Relaxed point defects in Ru4SeS7 (R-3)

Each is one defect in a periodic cell, named by the atoms that it adds and removes. Nearby atoms may have rearranged, and its site needn't be the most stable one. Unless it was free, the lattice is the bulk crystal's, which may come from another functional.

One interstitial Se atom (Ru32S56Se9, charge +4), loosely relaxed in r2SCAN:
97
Lattice="0 9.3018 6.5149 8.0556 -4.6509 6.5149 8.0556 4.6509 -6.5149" pbc="T T T"
Se 8.065 4.656 -5.333
S 8.966 2.865 -2.903
S 6.037 4.764 -2.873
S 9.179 6.359 -2.888
S 12.099 2.335 -2.185
S 4.033 2.335 -2.144
S 8.116 9.312 -2.149
Ru 2.057 1.196 -1.633
Ru 6.005 1.204 -1.635
Ru 4.039 4.614 -1.641
Ru 12.086 4.619 -1.644
Ru 8.069 4.663 -1.625
Ru 6.128 8.164 -1.612
S 6.93 2.993 -0.359
S 10.069 4.537 -0.425
S 7.171 6.437 -0.35
S 10.046 2.399 0.235
S 13.022 0.473 0.329
S 8.948 7.529 0.34
S 4.923 0.533 0.376
S 2.024 2.469 0.381
S 5.152 4.013 0.386
S 13.221 4.001 0.364
S 6.043 9.434 0.393
S 9.188 11 0.36
Se 8.061 0.007 1.192
Se 4.022 6.99 1.193
Se 12.103 7.001 1.164
Ru 12.097 2.247 1.591
Ru 4.041 2.338 1.641
Ru 9.992 5.835 1.626
Ru 8.057 9.329 1.623
Ru 2.061 -1.167 1.65
Ru 6.011 -1.173 1.657
Ru 10.112 -1.178 1.662
Ru 8.067 2.379 1.656
Ru 6.066 5.814 1.66
Ru 4.026 9.35 1.69
Ru 6.011 12.767 1.651
S 7.983 4.691 2.156
S 10.542 3.464 2.434
S 10.07 9.31 2.828
S 2.928 0.641 2.885
S 11.002 0.553 2.908
S 6.052 2.223 2.896
S 14.126 2.188 2.89
S 3.131 4.145 2.892
S 6.917 7.637 2.897
S 7.141 11.125 2.895
S 6.037 0.114 3.635
S 4.933 5.185 3.64
S 2.014 7.103 3.641
S 9.917 7.311 3.626
S 13.208 8.708 3.619
S 8.97 -1.813 3.651
S 9.104 1.621 3.69
Se 11.217 5.201 3.657
S 13.416 5.231 3.689
S 5.139 8.688 3.661
S 8.017 4.68 4.373
Ru 10.104 10.492 4.828
Ru 6.01 -3.468 4.864
Ru 8.049 -0.004 4.903
Ru 1.994 3.52 4.872
Ru 6.081 3.522 4.875
Ru 10.011 3.524 4.912
Ru 0.015 6.949 4.873
Ru 4.034 6.99 4.897
Ru 8.031 6.975 4.882
Ru 12.112 7.038 4.923
Se 4.036 2.329 5.329
Se 12.102 2.337 5.348
Se 8.039 9.336 5.348
S 7.165 1.813 6.134
S 2.916 5.32 6.146
S 6.933 -1.681 6.164
S 10.08 -0.141 6.169
S 6.026 6.854 6.169
S 14.132 6.869 6.177
S 3.148 8.801 6.162
S 11.183 8.818 6.178
S 10.941 5.331 6.333
S 8.943 2.836 6.922
S 6.044 4.801 6.889
S 9.137 6.355 6.914
Ru 8.057 -2.281 8.171
Ru 6.131 1.166 8.169
Ru 10.038 1.152 8.17
Ru 4.02 4.713 8.161
Ru 8.058 4.671 8.154
S 8.094 -0.005 8.679
S 4.037 7.001 8.678
S 12.094 6.981 8.717
S 6.986 2.987 9.399
S 10.083 4.549 9.434
S 7.148 6.474 9.407
Se 8.068 4.665 11.859

One interstitial Se atom (Ru32S56Se9, charge +3, atomic moments summing to 0.9 μB), loosely relaxed in r2SCAN:
97
Lattice="0 9.3018 6.5149 8.0556 -4.6509 6.5149 8.0556 4.6509 -6.5149" pbc="T T T"
Se 8.06 4.648 -5.361
S 9.279 2.867 -2.851
S 5.9 4.967 -2.914
S 9.16 6.346 -2.914
S 7.164 2.872 -2.828
S 3.98 2.335 -2.156
S 12.111 2.3 -2.175
S 8.055 9.281 -2.204
Ru 12.081 4.588 -1.666
Ru 10.027 8.122 -1.681
Ru 8.047 11.564 -1.661
Ru 5.994 1.213 -1.597
Ru 8.065 4.686 -1.604
S 10.086 4.499 -0.361
S 7.139 6.457 -0.365
S 6.901 2.986 -0.199
S 5.998 9.329 0.22
S 12.957 0.523 0.326
S 13.196 3.992 0.34
S 8.997 7.401 0.297
S 9.186 10.927 0.342
S 4.899 0.484 0.388
S 1.999 2.444 0.356
S 10.048 2.426 0.365
S 5.092 4.005 0.382
Se 8.031 -0.014 1.175
Se 12.077 6.948 1.159
Se 4.014 6.954 1.173
Ru 8.114 9.144 1.542
Ru 14.023 -1.132 1.641
Ru 4.011 2.31 1.62
Ru 12.057 2.327 1.599
Ru 10.028 5.749 1.63
Ru 6.07 5.77 1.648
Ru 12.076 9.315 1.634
Ru 8.033 2.349 1.673
S 8.05 4.627 2.181
Se 6.545 10.479 2.449
S 14.073 2.295 2.81
S 2.929 0.616 2.865
S 10.932 0.632 2.875
S 6.037 2.193 2.896
S 3.102 4.118 2.868
S 11.148 4.116 2.878
S 6.979 7.497 2.874
S 10.084 9.134 2.857
S 8.944 -1.822 3.624
S 6.023 0.091 3.621
S 9.15 1.679 3.641
S 4.931 5.137 3.628
S 12.981 5.16 3.594
S 1.992 7.057 3.615
S 10.057 7.055 3.619
S 13.187 8.651 3.61
S 5.05 8.585 3.665
S 8.046 4.631 4.354
Ru 14.113 3.499 4.811
Ru 8.043 -0.019 4.877
Ru 12.047 -0.024 4.859
Ru 6.07 3.49 4.859
Ru 10.015 3.495 4.863
Ru 4.012 6.942 4.882
Ru 8.05 6.911 4.853
Ru 12.077 6.957 4.874
Ru 2.039 10.469 4.859
Ru 10.124 10.452 4.866
Ru 14.057 10.462 4.853
Se 4.026 2.303 5.318
Se 12.054 2.333 5.327
Se 8.057 9.285 5.329
S 6.926 -1.69 6.127
S 10.043 -0.151 6.143
S 7.16 1.793 6.141
S 2.901 5.262 6.133
S 10.938 5.286 6.137
S 6.036 6.81 6.143
S 14.083 6.834 6.084
S 11.179 8.738 6.145
S 3.122 8.759 6.119
S 8.932 2.828 6.874
S 6.037 4.763 6.872
S 9.158 6.308 6.883
Ru 8.038 -2.292 8.139
Ru 6.071 1.127 8.143
Ru 10.026 1.121 8.148
Ru 8.046 4.632 8.139
Ru 2.067 8.094 8.144
Ru 5.993 8.096 8.149
Ru 12.044 4.666 8.152
Ru 10.073 8.11 8.159
S 8.048 -0.006 8.657
S 4.039 6.939 8.659
S 11.995 6.995 8.659
S 6.938 2.932 9.385
S 10.057 4.521 9.392
S 7.135 6.438 9.389
Se 8.047 4.625 11.83

One interstitial S atom (Ru32S57Se8, charge +2), loosely relaxed in r2SCAN:
97
Lattice="0 9.3018 6.5149 8.0556 -4.6509 6.5149 8.0556 4.6509 -6.5149" pbc="T T T"
Se 8.079 4.657 -5.331
S 8.996 2.853 -2.893
S 6.058 4.762 -2.885
S 9.185 6.354 -2.892
S 4.047 2.325 -2.166
S 12.107 2.339 -2.18
S 8.091 9.305 -2.176
Ru 6.021 1.192 -1.664
Ru 10.134 1.197 -1.661
Ru 4.052 4.6 -1.656
Ru 6.135 8.152 -1.666
Ru 2.073 1.189 -1.628
Ru 8.08 4.657 -1.638
S 6.956 2.987 -0.376
S 10.094 4.523 -0.375
S 7.199 6.457 -0.373
S 13.221 3.996 0.344
S 4.936 0.528 0.356
S 12.997 0.53 0.358
S 2.033 2.471 0.373
S 10.091 2.472 0.354
S 5.173 3.999 0.358
S 8.981 7.498 0.352
S 6.159 9.421 0.365
S 9.216 10.989 0.359
Se 8.065 0.03 1.167
Se 4.047 6.95 1.17
Se 12.103 6.987 1.158
Ru 2.075 -1.173 1.642
Ru 10.131 -1.158 1.642
Ru 4.049 2.335 1.622
Ru 12.103 2.33 1.623
Ru 0.017 2.37 1.645
Ru 8.072 2.383 1.639
Ru 6.107 5.803 1.641
Ru 10.06 5.795 1.648
Ru 8.095 9.309 1.618
Ru 6.031 12.771 1.641
Ru 4.022 9.341 1.664
S 8.081 4.663 2.152
S 2.941 0.638 2.876
S 11.018 0.636 2.877
S 6.067 2.225 2.868
S 14.133 2.21 2.872
S 3.138 4.136 2.876
S 11.193 4.133 2.855
S 6.983 7.612 2.853
S 10.112 9.207 2.876
S 7.171 11.12 2.876
S 13.116 5.174 3.536
S 8.997 -1.803 3.627
S 6.043 0.113 3.611
S 9.163 1.691 3.598
S 4.963 5.179 3.621
S 2.021 7.067 3.632
S 10.09 7.116 3.618
S 5.161 8.688 3.64
S 13.231 8.754 3.578
S 8.054 4.656 4.327
Ru 6.089 3.518 4.845
Ru 8.073 6.96 4.844
Ru 12.19 7.082 4.817
Ru 6.032 -3.443 4.855
Ru 4.05 -0.036 4.851
Ru 8.065 -0.012 4.858
Ru 1.999 3.517 4.852
Ru 10.014 3.464 4.853
Ru 0.029 6.941 4.864
Ru 4.043 6.986 4.868
Se 4.04 2.331 5.318
Se 12.121 2.289 5.311
Se 8.078 9.33 5.317
S 11.769 5.216 5.773
S 6.955 -1.673 6.142
S 10.085 -0.149 6.137
S 7.115 1.751 6.093
S 2.927 5.31 6.133
S 6.042 6.862 6.131
S 14.186 6.898 6.143
S 11.232 8.81 6.133
S 3.16 8.794 6.157
S 10.16 4.798 6.83
S 8.815 2.685 6.868
S 6.032 4.792 6.866
S 8.992 6.527 6.934
Ru 6.09 1.128 8.133
Ru 10.033 1.127 8.15
Ru 4.049 4.713 8.137
Ru 7.959 4.653 8.191
Ru 6.022 8.13 8.15
S 8.071 -0.013 8.668
S 4.046 6.993 8.665
S 12.099 6.995 8.677
S 6.956 2.948 9.399
S 7.134 6.478 9.41
S 10.067 4.526 9.524
Se 8.072 4.664 11.862

One interstitial S atom (Ru32S57Se8, charge +4), loosely relaxed in r2SCAN:
97
Lattice="0 9.3018 6.5149 8.0556 -4.6509 6.5149 8.0556 4.6509 -6.5149" pbc="T T T"
Se 8.073 4.656 -5.328
S 8.968 2.833 -2.888
S 6.044 4.757 -2.861
S 9.167 6.329 -2.882
S 12.071 2.329 -2.164
S 8.087 9.277 -2.191
S 4.037 2.335 -2.042
Ru 14.049 1.202 -1.657
Ru 6.08 8.129 -1.651
Ru 2.079 1.199 -1.631
Ru 5.997 1.177 -1.629
Ru 4.033 4.606 -1.63
Ru 8.054 4.629 -1.628
Ru 12.076 4.6 -1.642
Ru 10.033 8.145 -1.649
S 6.934 2.966 -0.35
S 10.068 4.5 -0.361
S 7.184 6.409 -0.361
S 4.912 0.507 0.389
S 12.935 0.564 0.378
S 2.014 2.466 0.388
S 10.05 2.461 0.374
S 5.153 3.992 0.385
S 13.189 3.996 0.367
S 8.969 7.459 0.362
S 6.181 9.116 0.38
S 9.204 10.953 0.369
Se 8.026 0.005 1.183
Se 4.028 6.949 1.185
Se 12.08 6.964 1.177
Ru 4.022 2.318 1.641
Ru 12.065 2.326 1.638
Ru 8.067 9.259 1.64
Ru 12.076 9.339 1.65
Ru 10.07 -1.173 1.684
Ru 8.041 2.361 1.656
Ru 16.1 2.36 1.652
Ru 6.08 5.783 1.658
Ru 10.034 5.779 1.667
Ru 14.132 5.788 1.66
Ru 10.096 12.756 1.653
S 8.05 4.638 2.176
S 2.914 0.62 2.893
S 10.945 0.645 2.904
S 6.042 2.204 2.894
S 14.101 2.204 2.851
S 3.118 4.125 2.889
S 11.153 4.124 2.892
S 6.955 7.573 2.906
S 10.103 9.194 2.895
S 7.147 11.086 2.916
S 6.019 0.105 3.641
S 9.14 1.681 3.632
S 12.994 5.143 3.641
S 4.941 5.156 3.636
S 2.074 7.079 3.603
S 10.038 7.067 3.627
S 13.165 8.725 3.584
S 8.948 -1.792 3.654
S 5.141 8.662 3.656
S 8.029 4.633 4.349
Ru 0.072 6.921 4.816
Ru 8.043 -0.004 4.898
Ru 6.067 3.501 4.872
Ru 10.002 3.491 4.861
Ru 8.048 6.921 4.877
Ru 4.032 6.974 4.887
Ru 10.097 10.478 4.862
Ru 12.05 6.933 4.959
Se 4.025 2.312 5.34
Se 12.067 2.324 5.325
Se 8.051 9.292 5.345
S 14.358 7.559 5.754
S 10.799 5.234 6.129
S 2.91 5.285 6.144
S 6.92 -1.668 6.157
S 10.061 -0.137 6.155
S 7.147 1.799 6.155
S 6.037 6.835 6.161
S 3.151 8.78 6.166
S 11.152 8.805 6.177
S 8.92 2.821 6.874
S 6.029 4.78 6.875
S 9.117 6.341 6.898
S 13.179 6.272 6.893
Ru 8.049 4.646 8.15
Ru 10.037 1.141 8.159
Ru 12.05 4.696 8.178
Ru 5.994 8.111 8.172
Ru 14.019 8.079 8.176
S 8.053 -0.01 8.67
S 4.023 6.975 8.685
S 11.945 7.042 8.878
S 6.961 2.94 9.345
S 10.045 4.536 9.418
S 7.128 6.464 9.402
Se 8.115 4.731 11.828

One interstitial S atom (Ru32S57Se8, charge +3, atomic moments summing to 0.9 μB), loosely relaxed in r2SCAN:
97
Lattice="0 9.3018 6.5149 8.0556 -4.6509 6.5149 8.0556 4.6509 -6.5149" pbc="T T T"
Se 8.08 4.655 -5.329
S 8.993 2.854 -2.893
S 6.057 4.763 -2.885
S 9.186 6.351 -2.891
S 4.048 2.325 -2.166
S 12.11 2.34 -2.184
S 8.088 9.301 -2.178
Ru 6.018 1.192 -1.667
Ru 10.135 1.199 -1.664
Ru 4.051 4.6 -1.658
Ru 6.126 8.155 -1.666
Ru 2.077 1.189 -1.627
Ru 8.079 4.657 -1.639
S 6.955 2.989 -0.375
S 10.092 4.522 -0.375
S 7.199 6.456 -0.372
S 13.222 3.996 0.338
S 8.977 7.499 0.348
S 4.935 0.526 0.356
S 13.001 0.53 0.358
S 2.033 2.468 0.375
S 10.091 2.476 0.352
S 5.174 3.999 0.357
S 6.148 9.422 0.362
S 9.215 10.989 0.36
Se 8.06 0.04 1.169
Se 4.047 6.948 1.171
Se 12.103 6.986 1.154
Ru 2.075 -1.176 1.645
Ru 10.126 -1.15 1.648
Ru 4.05 2.334 1.619
Ru 12.105 2.332 1.62
Ru 0.018 2.367 1.645
Ru 8.073 2.389 1.643
Ru 1.983 5.769 1.64
Ru 6.108 5.804 1.643
Ru 10.06 5.797 1.649
Ru 8.091 9.309 1.615
Ru 6.032 12.77 1.638
S 8.082 4.666 2.154
S 11.194 4.135 2.843
S 6.976 7.617 2.848
S 2.941 0.638 2.875
S 11.021 0.648 2.881
S 6.066 2.222 2.866
S 14.135 2.207 2.872
S 3.145 4.128 2.879
S 10.112 9.211 2.872
S 7.169 11.12 2.876
S 13.107 5.166 3.536
S 9.007 -1.8 3.631
S 6.042 0.116 3.611
S 9.166 1.699 3.604
S 4.963 5.175 3.62
S 2.026 7.053 3.643
S 10.083 7.122 3.609
S 5.157 8.687 3.638
S 13.237 8.756 3.575
S 8.052 4.661 4.327
Ru 6.036 -3.449 4.849
Ru 4.047 -0.037 4.85
Ru 6.093 3.512 4.848
Ru 8.064 6.97 4.846
Ru 12.173 7.076 4.82
Ru 8.065 -0.01 4.861
Ru 1.999 3.518 4.852
Ru 10.02 3.487 4.882
Ru 0.028 6.942 4.859
Ru 4.043 6.981 4.873
Se 4.038 2.329 5.317
Se 12.121 2.286 5.315
Se 8.076 9.341 5.317
S 11.749 5.199 5.755
S 6.958 -1.677 6.143
S 10.09 -0.156 6.14
S 7.11 1.749 6.09
S 2.926 5.306 6.135
S 6.042 6.861 6.132
S 14.177 6.896 6.148
S 11.236 8.825 6.128
S 3.161 8.791 6.164
S 8.835 2.648 6.873
S 6.043 4.79 6.856
S 10.093 4.806 6.866
S 9.006 6.587 6.91
Ru 6.096 1.131 8.127
Ru 4.055 4.71 8.141
Ru 6.025 8.127 8.149
Ru 8.028 4.635 8.164
Ru 12.046 4.691 8.172
S 8.073 -0.019 8.669
S 4.048 6.991 8.666
S 12.095 6.999 8.679
S 6.961 2.938 9.403
S 7.143 6.483 9.403
S 10.082 4.514 9.544
Se 8.075 4.665 11.866

Ru in place of one Se atom (Ru33S56Se7, charge +2), loosely relaxed in r2SCAN:
96
Lattice="0 9.3018 6.5149 8.0556 -4.6509 6.5149 8.0556 4.6509 -6.5149" pbc="T T T"
Ru 8.047 4.653 -5.471
Ru 6.109 3.517 -4.879
Ru 10 3.536 -4.883
Ru 8.05 6.9 -4.876
S 8.948 2.859 -2.869
S 6.057 4.77 -2.865
S 9.158 6.322 -2.866
S 4.042 2.329 -2.176
S 12.074 2.332 -2.175
S 8.052 9.284 -2.178
Ru 2.077 1.198 -1.65
Ru 5.999 1.182 -1.652
Ru 12.088 4.603 -1.651
Ru 6.08 8.162 -1.652
Ru 10.021 8.159 -1.652
Ru 8.057 11.553 -1.651
Ru 10.114 1.19 -1.65
Ru 14.037 1.194 -1.644
Ru 4.032 4.599 -1.65
Ru 8.057 4.649 -1.614
S 6.93 2.969 -0.35
S 10.077 4.513 -0.35
S 7.163 6.464 -0.348
S 4.92 0.511 0.375
S 12.969 0.548 0.364
S 2.044 2.444 0.363
S 10.07 2.461 0.372
S 5.151 3.996 0.372
S 13.208 4.003 0.374
S 8.941 7.491 0.369
S 6.035 9.435 0.373
S 9.147 10.958 0.361
Se 8.058 0.002 1.181
Se 4.027 6.97 1.181
Se 12.076 6.974 1.181
Ru 4.027 2.316 1.635
Ru 12.089 2.326 1.636
Ru 8.048 9.304 1.634
Ru 8.054 2.364 1.654
Ru 6.077 5.79 1.656
Ru 10.032 5.791 1.654
S 8.053 4.65 2.172
S 2.925 0.643 2.896
S 10.975 0.627 2.887
S 6.057 2.213 2.89
S 14.092 2.208 2.897
S 3.112 4.132 2.886
S 11.164 4.136 2.891
S 6.945 7.599 2.89
S 10.079 9.189 2.886
S 7.15 11.095 2.897
S 8.979 -1.803 3.627
S 6.036 0.114 3.627
S 9.165 1.698 3.633
S 4.942 5.165 3.634
S 12.991 5.168 3.626
S 2.005 7.077 3.627
S 10.055 7.088 3.633
S 5.136 8.667 3.626
S 13.182 8.674 3.626
S 8.055 4.65 4.351
Ru 8.064 -0.002 4.887
Ru 6.078 3.511 4.866
Ru 10.029 3.508 4.866
Ru 8.056 6.933 4.866
Ru 4.023 6.97 4.888
Ru 12.079 6.981 4.886
Se 4.028 2.329 5.339
Se 12.079 2.323 5.341
Se 8.058 9.299 5.339
S 6.926 -1.663 6.133
S 7.168 1.812 6.148
S 10.955 5.3 6.147
S 6.044 6.837 6.147
S 14.089 6.823 6.131
S 3.157 8.786 6.133
S 10.066 -0.135 6.152
S 2.907 5.304 6.153
S 11.194 8.777 6.154
S 8.944 2.84 6.878
S 6.039 4.786 6.879
S 9.176 6.325 6.878
Ru 8.054 4.65 8.144
Ru 6.075 1.143 8.157
Ru 10.032 1.134 8.161
Ru 4.019 4.694 8.159
Ru 12.079 4.688 8.158
Ru 6.007 8.117 8.16
Ru 10.112 8.12 8.161
S 8.05 0.02 8.67
S 4.042 6.97 8.67
S 12.066 6.96 8.671
S 6.944 2.954 9.389
S 10.078 4.536 9.389
S 7.143 6.457 9.392
Se 8.062 4.645 11.777

Ru in place of one Se atom (Ru33S56Se7, charge -2), loosely relaxed in r2SCAN:
96
Lattice="0 9.3018 6.5149 8.0556 -4.6509 6.5149 8.0556 4.6509 -6.5149" pbc="T T T"
Ru 8.073 4.656 -5.179
S 8.976 2.853 -2.912
S 6.039 4.744 -2.912
S 9.152 6.342 -2.912
S 4.017 2.314 -2.164
S 12.101 2.316 -2.164
S 8.048 9.318 -2.159
Ru 10.107 1.189 -1.661
Ru 4.032 4.606 -1.657
Ru 8.06 4.647 -1.658
Ru 10.025 8.152 -1.662
Ru 2.061 1.191 -1.636
Ru 14.048 1.185 -1.633
Ru 8.055 11.574 -1.63
S 6.94 2.969 -0.385
S 10.07 4.523 -0.385
S 7.156 6.455 -0.383
S 4.938 0.511 0.366
S 12.999 0.517 0.371
S 2.013 2.437 0.367
S 10.069 2.449 0.355
S 5.142 4.003 0.353
S 13.196 4.018 0.365
S 8.949 7.495 0.352
S 6.029 9.42 0.364
S 9.154 10.993 0.371
Se 8.059 0.001 1.176
Se 4.028 6.969 1.175
Se 12.075 6.975 1.173
Ru 4.034 2.326 1.622
Ru 12.078 2.329 1.622
Ru 8.053 2.37 1.64
Ru 6.082 5.787 1.641
Ru 10.028 5.786 1.639
Ru 8.052 9.293 1.623
S 8.054 4.65 2.148
S 2.937 0.624 2.86
S 10.989 0.617 2.873
S 6.052 2.225 2.874
S 14.106 2.233 2.859
S 3.096 4.128 2.874
S 11.156 4.125 2.874
S 6.958 7.596 2.874
S 10.081 9.206 2.872
S 7.116 11.096 2.859
S 8.982 -1.814 3.646
S 6.036 0.097 3.63
S 9.153 1.701 3.628
S 4.951 5.173 3.629
S 13.006 5.179 3.63
S 1.993 7.08 3.647
S 10.058 7.075 3.629
S 5.119 8.675 3.628
S 13.189 8.683 3.646
S 8.054 4.651 4.353
Ru 4.03 -0.043 4.856
Ru 8.054 0.001 4.883
Ru 6.081 3.511 4.862
Ru 10.026 3.51 4.861
Ru 14.128 3.507 4.855
Ru 8.059 6.931 4.861
Ru 4.031 6.975 4.884
Ru 12.08 6.975 4.882
Ru 6.003 10.48 4.853
Se 4.024 2.325 5.318
Se 12.083 2.321 5.321
Se 8.055 9.305 5.318
S 6.946 -1.679 6.139
S 10.071 -0.126 6.148
S 7.155 1.806 6.148
S 2.914 5.293 6.148
S 10.966 5.295 6.146
S 6.044 6.85 6.145
S 14.091 6.855 6.144
S 3.131 8.773 6.138
S 11.181 8.78 6.149
S 8.953 2.85 6.885
S 6.045 4.771 6.887
S 9.164 6.328 6.886
Ru 8.049 -2.257 8.132
Ru 8.056 4.649 8.149
Ru 2.074 8.108 8.126
Ru 14.029 8.088 8.131
Ru 6.071 1.161 8.167
Ru 10.034 1.152 8.167
Ru 4.032 4.682 8.165
Ru 12.064 4.676 8.166
Ru 6.024 8.11 8.168
Ru 10.097 8.114 8.165
S 8.049 0.036 8.669
S 4.058 6.959 8.671
S 12.06 6.956 8.668
S 6.965 2.959 9.42
S 10.066 4.549 9.419
S 7.135 6.437 9.42
Se 8.061 4.659 12.049

Ru in place of one Se atom (Ru33S56Se7, charge +1, atomic moments summing to 1 μB), loosely relaxed in r2SCAN:
96
Lattice="0 9.3018 6.5149 8.0556 -4.6509 6.5149 8.0556 4.6509 -6.5149" pbc="T T T"
Ru 8.035 4.67 -5.431
Ru 10.032 3.512 -4.887
Ru 8.061 6.942 -4.866
S 8.953 2.856 -2.882
S 6.051 4.77 -2.877
S 9.164 6.33 -2.872
S 4.035 2.327 -2.172
S 12.076 2.331 -2.172
S 8.053 9.292 -2.175
Ru 6 1.18 -1.652
Ru 10.108 1.189 -1.653
Ru 14.034 1.193 -1.653
Ru 4.032 4.6 -1.651
Ru 12.086 4.606 -1.651
Ru 6.081 8.162 -1.653
Ru 10.025 8.16 -1.651
Ru 2.077 1.19 -1.649
Ru 8.058 4.651 -1.625
Ru 8.058 11.554 -1.646
S 6.931 2.971 -0.358
S 10.073 4.513 -0.358
S 7.166 6.461 -0.356
S 4.918 0.512 0.373
S 12.974 0.534 0.364
S 2.035 2.439 0.368
S 10.071 2.46 0.367
S 5.15 3.995 0.367
S 13.207 4.004 0.373
S 8.942 7.493 0.367
S 6.037 9.433 0.37
S 9.153 10.968 0.363
Se 8.056 0.001 1.18
Se 4.029 6.971 1.178
Se 12.077 6.975 1.18
Ru 4.028 2.318 1.635
Ru 12.086 2.323 1.634
Ru 8.052 9.302 1.635
Ru 6.073 12.783 1.637
Ru 8.056 2.365 1.651
Ru 6.079 5.79 1.651
Ru 10.032 5.79 1.65
S 8.055 4.649 2.169
S 2.921 0.637 2.89
S 10.976 0.624 2.885
S 6.057 2.214 2.886
S 14.098 2.201 2.893
S 3.112 4.134 2.885
S 11.165 4.133 2.887
S 6.947 7.598 2.886
S 10.081 9.19 2.885
S 7.145 11.094 2.894
S 8.976 -1.809 3.629
S 6.033 0.114 3.628
S 9.164 1.697 3.632
S 4.945 5.166 3.632
S 12.994 5.167 3.626
S 2.003 7.081 3.631
S 10.056 7.086 3.633
S 5.135 8.668 3.627
S 13.183 8.677 3.629
S 8.057 4.649 4.35
Ru 8.061 -0.002 4.884
Ru 6.08 3.51 4.865
Ru 10.032 3.507 4.865
Ru 8.056 6.931 4.865
Ru 4.026 6.971 4.886
Ru 12.081 6.979 4.885
Se 4.029 2.327 5.336
Se 12.083 2.322 5.337
Se 8.058 9.299 5.337
S 6.927 -1.663 6.136
S 7.168 1.811 6.148
S 10.958 5.299 6.147
S 6.043 6.838 6.148
S 14.095 6.827 6.139
S 3.149 8.782 6.136
S 10.067 -0.138 6.152
S 2.909 5.303 6.152
S 11.192 8.779 6.153
S 8.945 2.842 6.878
S 6.041 4.785 6.88
S 9.175 6.324 6.879
Ru 8.054 4.65 8.145
Ru 6.076 1.147 8.16
Ru 10.034 1.139 8.162
Ru 4.023 4.692 8.161
Ru 12.078 4.687 8.161
Ru 6.006 8.117 8.16
Ru 10.106 8.117 8.161
S 8.052 0.028 8.672
S 4.035 6.973 8.677
S 12.063 6.961 8.676
S 6.947 2.957 9.396
S 10.078 4.536 9.395
S 7.139 6.457 9.394
Se 8.047 4.663 11.813

Ru in place of one Se atom (Ru33S56Se7, charge +3, atomic moments summing to 0.9 μB), relaxed in r2SCAN:
96
Lattice="0 9.3018 6.5149 8.0556 -4.6509 6.5149 8.0556 4.6509 -6.5149" pbc="T T T"
Ru 8.056 4.65 -4.661
S 8.974 2.799 -2.895
S 5.993 4.781 -2.896
S 9.2 6.37 -2.895
S 4.021 2.309 -2.16
S 12.104 2.325 -2.159
S 8.048 9.317 -2.161
Ru 10.113 1.181 -1.652
Ru 4.023 4.606 -1.652
Ru 8.057 4.651 -1.73
Ru 2.055 1.172 -1.578
Ru 14.071 1.191 -1.574
Ru 8.046 11.589 -1.579
S 6.931 2.97 -0.382
S 10.079 4.517 -0.383
S 7.161 6.468 -0.382
S 4.946 0.514 0.376
S 12.949 0.549 0.355
S 2.051 2.462 0.355
S 10.058 2.467 0.352
S 5.16 4.008 0.352
S 13.193 4.028 0.375
S 8.944 7.481 0.35
S 6.024 9.414 0.375
S 9.161 10.944 0.357
Se 8.064 -0.007 1.186
Se 4.015 6.973 1.187
Se 12.083 6.985 1.187
Ru 4.047 2.327 1.629
Ru 12.073 2.34 1.63
Ru 8.057 2.372 1.638
Ru 6.079 5.791 1.64
Ru 10.025 5.793 1.639
Ru 8.047 9.288 1.627
Ru 6.014 -1.183 1.664
Ru 14.129 5.799 1.664
Ru 4.023 9.336 1.663
S 8.053 4.652 2.156
S 10.96 0.637 2.883
S 2.977 0.659 2.879
S 6.067 2.226 2.886
S 14.054 2.245 2.876
S 3.127 4.142 2.884
S 11.15 4.141 2.888
S 6.951 7.588 2.887
S 10.08 9.172 2.884
S 7.139 11.047 2.878
S 6.046 0.124 3.629
S 9.158 1.705 3.627
S 4.953 5.167 3.628
S 12.979 5.175 3.628
S 10.052 7.08 3.629
S 5.139 8.655 3.628
S 8.973 -1.819 3.655
S 1.992 7.091 3.657
S 13.2 8.681 3.655
S 8.057 4.65 4.346
Ru 4.034 -0.031 4.855
Ru 8.06 0.01 4.891
Ru 1.976 3.517 4.862
Ru 6.084 3.517 4.864
Ru 10.024 3.508 4.865
Ru 14.124 3.509 4.854
Ru 8.058 6.925 4.865
Ru 4.035 6.968 4.889
Ru 12.073 6.974 4.89
Ru 6.011 10.476 4.854
Se 4.037 2.342 5.341
Se 12.068 2.327 5.342
Se 8.064 9.287 5.341
S 6.921 -1.629 6.12
S 14.065 6.81 6.12
S 3.186 8.773 6.122
S 10.067 -0.123 6.155
S 7.17 1.823 6.158
S 2.918 5.299 6.156
S 10.948 5.297 6.155
S 6.052 6.832 6.159
S 11.186 8.775 6.154
S 8.935 2.847 6.89
S 6.049 4.79 6.893
S 9.176 6.315 6.89
Ru 8.041 -2.341 8.081
Ru 14.113 8.135 8.085
Ru 2.01 8.158 8.09
Ru 10.025 1.129 8.17
Ru 4.021 4.703 8.17
Ru 8.056 4.651 8.175
Ru 10.121 8.115 8.17
S 8.039 0.029 8.703
S 12.064 6.949 8.704
S 4.059 6.973 8.705
S 10.052 4.524 9.448
S 6.948 2.984 9.451
S 7.168 6.443 9.452
Se 8.059 4.651 12.257
